Relaxed structures from a DFT study of a Ge dangling bond (backed by two Ge and one Si) near the interface of SiO2 on relaxed Si0.25Ge0.75(001)

They can include metastable forms and reference structures, such as a clean host or a free molecule. Learned potentials proposed many of the starting structures, and made any amorphous part.

A reaction's end (Ge70H5O72Si66, charge +1), relaxed in HSE06:
213
Lattice="11.2212 0 0 0 11.2212 0 0.0683 0.5976 30.4881" pbc="T T T"
H 2.671 8.48 0.019
O 10.593 5.596 0.147
O 3.691 0.145 0.265
O 0.015 0.244 0.469
Ge 6.784 1.189 0.471
Ge 1.697 7.402 0.492
O 5.295 9.385 0.512
Si 4.808 4.83 0.709
Si 6.663 6.418 0.714
Si 0.944 1.542 0.772
Si 9.626 4.528 0.891
Si 10.109 10.347 0.862
Si 2.933 0.652 1.619
Si 5.856 8.41 1.709
Ge 5.736 2.947 1.895
Ge 2.92 5.799 1.884
Ge 0.042 8.537 1.945
Ge 8.369 0.174 2.05
Ge 11.034 3.056 2.119
Ge 8.278 5.764 2.321
H 2.35 10.575 2.406
Ge 4.256 1.64 3.343
Ge 1.462 4.401 3.338
Ge 4.305 7.258 3.284
Ge 7.055 9.809 3.324
Ge 9.7 1.607 3.525
Ge 9.827 7.227 3.465
Ge 7.016 4.196 3.598
Ge 1.314 9.768 3.587
Ge 5.605 11.285 4.697
Ge 11.197 0.18 4.837
Si 2.839 3.004 4.751
Ge 5.568 5.743 4.799
Ge 0.027 5.755 4.798
Si 2.947 8.55 4.826
Si 8.465 8.604 4.846
Si 8.43 2.94 5.004
Ge 6.99 1.483 6.205
Ge 1.468 1.598 6.159
Si 4.174 4.359 6.18
Si 9.857 4.365 6.224
Ge 1.45 7.182 6.177
Ge 7.058 7.156 6.162
Si 4.234 9.978 6.18
Si 9.819 9.962 6.22
Ge 2.849 0.147 7.575
Ge 0.032 2.974 7.586
Ge 5.582 2.957 7.564
Ge 2.821 5.744 7.597
Ge 8.458 5.755 7.594
Ge 0.017 8.587 7.591
Ge 5.633 8.585 7.556
Ge 8.441 11.343 7.616
Ge 4.205 1.577 9.032
Ge 9.841 1.568 9.009
Ge 1.431 4.345 9.033
Ge 7.046 4.326 8.996
Ge 4.219 7.19 8.99
Ge 9.821 7.186 9.029
Ge 7.038 9.943 9.026
Ge 1.449 9.966 9.021
Si 2.84 2.986 10.419
Si 8.467 2.965 10.391
Ge 5.608 5.747 10.387
Ge 11.21 5.733 10.422
Si 2.853 8.577 10.404
Si 8.427 8.581 10.411
Ge 5.631 11.373 10.424
Ge 11.242 11.37 10.432
Si 9.801 9.954 11.749
Ge 1.458 1.604 11.815
Ge 7.083 1.595 11.798
Si 9.812 4.322 11.787
Si 4.21 4.362 11.775
Ge 1.448 7.151 11.769
Ge 7.022 7.175 11.782
Si 4.229 9.955 11.767
Ge 11.175 8.539 13.094
Ge 11.235 3.006 13.225
Ge 5.655 3.051 13.163
Ge 2.824 5.71 13.21
Ge 8.418 5.718 13.15
Ge 5.58 8.568 13.197
Ge 2.904 11.38 13.162
Ge 8.482 11.361 13.188
Ge 1.385 9.954 14.422
Ge 4.34 1.602 14.58
Ge 9.835 1.598 14.638
Ge 9.829 7.085 14.556
Ge 4.133 7.184 14.642
Ge 7.082 9.918 14.58
Ge 1.444 4.341 14.73
Ge 6.994 4.457 14.686
Si 8.506 8.528 15.928
Si 2.655 8.594 15.916
Ge 0.082 11.349 15.946
Si 2.884 2.869 16.036
Si 8.426 3.019 15.985
Ge 5.756 11.365 15.997
Ge 11.235 5.816 16.131
Ge 5.565 5.917 16.14
Ge 3.764 10.371 17.022
Si 2.042 0.864 17.113
Si 10.307 9.517 17.102
Si 0.825 7.837 17.248
Si 7.213 1.554 17.339
Si 4.266 4.291 17.372
Si 7.062 7.386 17.423
Ge 9.91 4.199 17.482
H 10.928 3.15 17.954
O 8.418 0.913 18.281
O 7.757 6.269 18.363
Si 5.542 2.664 18.536
O 3.297 5.077 18.478
O 6.493 8.541 18.453
H 3.963 10.005 18.49
O 9.89 9.956 18.634
O 1.856 0.817 18.768
O 4.356 1.605 18.948
O 1.016 7.707 18.891
Si 8.888 5.498 19.215
Si 9.007 11.092 19.371
O 0.898 5.224 19.632
Si 2.926 1.593 19.703
Si 2.387 4.631 19.743
O 2.285 3.051 19.837
O 9.948 6.602 19.766
O 6.209 3.169 19.919
Si 6.652 9.166 19.942
Si 0.327 6.704 19.957
O 7.704 10.383 20.021
O 9.962 0.621 20.463
O 8.152 4.818 20.492
O 5.207 9.7 20.47
Si 6.711 4.259 20.976
O 5.589 5.419 21.041
O 7.143 8.023 20.994
O 2.993 5.137 21.137
O 3.188 1.002 21.164
O 3.986 7.519 21.256
O 0.673 7.155 21.461
Si 4.23 5.984 21.688
Si 4.42 9.005 21.714
Si 10.562 11.485 21.936
O 3.124 9.837 22.176
O 10.053 9.978 22.179
O 0.951 11.467 22.165
O 6.876 3.497 22.376
Si 2.556 11.35 22.352
Si 6.926 8.016 22.601
O 5.533 8.814 22.902
O 9.925 1.27 23.022
Si 0.496 6.899 23.04
O 6.874 6.503 23.148
O 11.005 5.482 23.34
O 4.21 5.837 23.296
O 8.137 8.699 23.37
Si 9.66 9.147 23.489
O 10.734 7.986 23.688
O 3.097 0.653 23.786
O 1.91 6.985 23.797
Si 6.584 3.053 23.892
O 5.218 2.212 24.021
O 7.751 2.044 24.359
Si 9.359 1.968 24.359
O 9.921 3.456 24.421
Si 3.197 6.299 24.468
Si 10.137 5.017 24.619
Si 7.152 5.923 24.634
Si 4.102 1.377 24.829
O 6.538 4.425 24.771
O 8.75 5.82 24.796
O 9.681 10.039 24.799
O 2.809 4.998 25.326
O 3.916 7.378 25.428
O 9.831 1.201 25.705
O 3.229 2.429 25.68
O 6.514 6.974 25.701
O 4.784 11.568 25.896
O 10.966 5.274 25.977
Si 10.246 10.895 25.996
O 0.64 10.752 26.111
Si 3.23 3.869 26.382
Si 5.178 7.585 26.414
O 5.218 9.15 26.836
O 4.649 4.189 27.081
Si 4.547 10.59 27.171
O 9.61 10.308 27.367
O 2.944 10.495 27.397
Si 1.442 11.038 27.489
O 2.174 3.841 27.581
Si 10.712 5.135 27.551
O 1.281 1.389 27.784
O 4.992 6.721 27.774
O 9.218 5.646 27.937
O 10.9 3.59 28.042
Si 5.227 5.178 28.207
Si 1.121 2.891 28.311
O 6.792 4.788 28.349
O 0.573 6.098 28.293
O 5.152 11.157 28.591
Si 10.335 9.773 28.7
O 0.675 10.236 28.674
O 10.362 8.179 28.904
Si 8.064 5.478 29.047
Si 0.185 7.088 29.51
O 4.512 4.989 29.65
O 7.528 6.869 29.736
H 7.591 2.352 29.754
O 1.435 2.891 29.892
O 9.541 10.422 29.947
O 8.679 4.525 30.229
Si 5.203 11.393 30.205

A reaction's end (Ge70H5O72Si66, charge +1), relaxed in HSE06:
213
Lattice="11.2212 0 0 0 11.2212 0 0.0683 0.5976 30.4881" pbc="T T T"
O 10.571 5.603 0.128
O 11.151 0.299 0.358
O 3.577 11.122 0.438
Ge 6.68 1.168 0.492
O 5.327 9.282 0.467
Si 4.833 4.809 0.704
Si 6.695 6.386 0.725
Ge 1.42 7.178 0.683
Si 0.974 1.484 0.795
Si 10.074 10.382 0.82
Si 9.63 4.498 0.907
Si 5.895 8.376 1.716
Si 2.77 0.392 1.811
Ge 5.682 2.925 1.93
Ge 8.341 0.196 2.03
Ge 2.986 5.762 1.954
Ge 11.056 3.033 2.1
Ge 0.044 8.694 2.058
Ge 8.305 5.75 2.337
Ge 4.177 1.607 3.333
Ge 4.332 7.295 3.315
Ge 7.052 9.824 3.325
Ge 1.616 10.049 3.335
Ge 1.436 4.385 3.373
Ge 9.714 1.598 3.519
Ge 9.835 7.251 3.482
Ge 7.012 4.182 3.596
Ge 5.591 11.309 4.691
Ge 0.04 0.142 4.754
Si 2.839 2.998 4.776
Ge 5.578 5.739 4.805
Ge 0.034 5.784 4.815
Si 2.924 8.63 4.768
Si 8.462 8.624 4.852
Si 8.442 2.937 4.996
Ge 1.438 1.594 6.149
Ge 1.482 7.229 6.143
Ge 6.999 1.486 6.197
Si 4.177 4.365 6.186
Si 9.857 4.373 6.221
Ge 7.059 7.167 6.164
Si 4.239 9.981 6.17
Si 9.86 9.984 6.18
Ge 2.85 0.158 7.558
Ge 0.031 2.982 7.584
Ge 5.592 2.961 7.559
Ge 2.826 5.773 7.578
Ge 8.461 5.764 7.592
Ge 0.029 8.6 7.571
Ge 5.633 8.596 7.556
Ge 8.467 11.347 7.589
Ge 4.208 1.581 9.022
Ge 9.843 1.574 9.005
Ge 7.051 4.332 8.994
Ge 1.441 4.36 9.016
Ge 4.225 7.197 8.99
Ge 9.835 7.198 9.015
Ge 1.456 9.975 9.011
Ge 7.058 9.953 9.008
Si 2.847 2.996 10.407
Si 8.471 2.969 10.388
Ge 11.218 5.74 10.412
Ge 5.613 5.753 10.384
Si 2.858 8.586 10.399
Si 8.437 8.588 10.401
Ge 0.027 11.376 10.424
Ge 5.642 11.377 10.41
Si 9.809 9.96 11.744
Ge 1.466 1.612 11.805
Ge 7.086 1.6 11.794
Si 9.82 4.327 11.78
Si 4.215 4.367 11.772
Ge 1.454 7.157 11.764
Ge 7.032 7.181 11.775
Si 4.24 9.961 11.759
Ge 8.424 5.721 13.145
Ge 11.181 8.543 13.091
Ge 11.242 3.011 13.219
Ge 5.659 3.055 13.161
Ge 2.83 5.716 13.207
Ge 5.586 8.572 13.191
Ge 2.912 11.386 13.154
Ge 8.488 11.365 13.185
Ge 1.394 9.958 14.417
Ge 4.343 1.607 14.578
Ge 9.842 1.602 14.635
Ge 9.835 7.086 14.551
Ge 4.14 7.188 14.64
Ge 7.088 9.92 14.576
Ge 1.449 4.344 14.728
Ge 7.001 4.46 14.684
Si 8.509 8.525 15.924
Si 2.661 8.598 15.917
Ge 0.089 11.349 15.943
Si 2.888 2.873 16.037
Si 8.432 3.021 15.986
Ge 5.759 11.368 15.992
Ge 11.239 5.817 16.13
Ge 5.571 5.918 16.141
Ge 3.772 10.375 17.024
Si 2.046 0.866 17.114
Si 10.312 9.512 17.091
Si 0.83 7.837 17.249
Si 7.216 1.554 17.335
Si 4.269 4.293 17.377
Si 7.07 7.382 17.427
Ge 9.916 4.2 17.485
H 10.938 3.153 17.956
O 8.418 0.905 18.276
O 7.766 6.269 18.373
Si 5.547 2.665 18.536
O 3.307 5.076 18.493
O 6.5 8.535 18.459
H 3.976 10.017 18.494
O 9.886 9.942 18.624
O 1.86 0.822 18.77
O 1.014 7.71 18.896
O 4.361 1.609 18.958
Si 8.894 5.495 19.226
Si 9.01 11.081 19.36
Si 2.929 1.595 19.709
O 0.909 5.23 19.651
Si 2.395 4.632 19.757
O 9.953 6.597 19.784
O 2.288 3.052 19.851
O 6.216 3.171 19.919
Si 6.661 9.159 19.947
Si 0.332 6.709 19.969
O 7.711 10.377 20.025
O 9.979 0.604 20.445
O 8.157 4.814 20.505
O 5.216 9.691 20.479
Si 6.715 4.255 20.983
O 7.154 8.019 21.003
O 5.596 5.417 21.055
O 3.188 1 21.171
O 3.001 5.133 21.154
O 3.993 7.514 21.276
O 0.678 7.169 21.473
Si 4.238 5.979 21.705
Si 4.432 9.001 21.725
Si 10.569 11.463 21.917
O 3.137 9.835 22.187
O 10.063 9.954 22.16
O 0.954 11.454 22.173
O 6.863 3.486 22.383
Si 2.562 11.345 22.359
Si 6.939 8.01 22.609
O 5.547 8.81 22.913
O 9.906 1.236 22.996
Si 0.513 6.918 23.054
O 6.888 6.497 23.161
O 4.218 5.829 23.316
O 11.028 5.501 23.362
O 8.152 8.688 23.382
Si 9.671 9.15 23.488
O 10.757 8.004 23.716
O 3.099 0.646 23.797
O 1.93 7.004 23.809
Si 6.581 3.045 23.901
O 5.21 2.216 24.055
Si 9.342 1.96 24.316
O 9.867 3.461 24.303
O 7.734 2.011 24.353
Si 3.209 6.307 24.483
Si 10.133 4.996 24.603
Si 7.171 5.921 24.646
Si 4.088 1.377 24.85
O 6.568 4.419 24.783
O 8.771 5.834 24.818
O 9.683 10.074 24.78
O 2.798 5.016 25.35
O 3.935 7.383 25.444
O 9.853 1.24 25.677
O 3.203 2.437 25.678
O 6.531 6.974 25.715
O 4.749 11.575 25.94
O 10.958 5.123 25.983
Si 10.247 10.931 25.977
O 0.637 10.769 26.108
Si 3.219 3.872 26.39
Si 5.198 7.588 26.429
O 5.236 9.153 26.864
O 4.645 4.189 27.078
Si 4.525 10.577 27.202
O 2.92 10.407 27.394
O 9.604 10.355 27.352
Si 1.442 11.009 27.489
O 2.176 3.828 27.602
Si 10.711 5.031 27.557
O 1.337 1.352 27.824
O 5.01 6.716 27.786
O 9.227 5.564 27.949
O 10.933 3.522 28.127
Si 5.228 5.167 28.209
O 0.559 6.053 28.254
Si 1.177 2.849 28.371
O 6.787 4.755 28.36
O 5.048 11.153 28.649
Si 10.31 9.764 28.669
O 0.666 10.188 28.665
O 10.324 8.156 28.794
Si 8.066 5.427 29.061
Si 0.104 7.055 29.421
O 4.506 4.987 29.649
H 7.432 2.315 29.733
O 7.552 6.832 29.736
O 1.548 2.841 29.936
O 9.52 10.357 29.937
H 2.464 9.217 29.972
O 8.684 4.486 30.249
Si 5.102 11.335 30.281
H 3.039 9.005 30.438
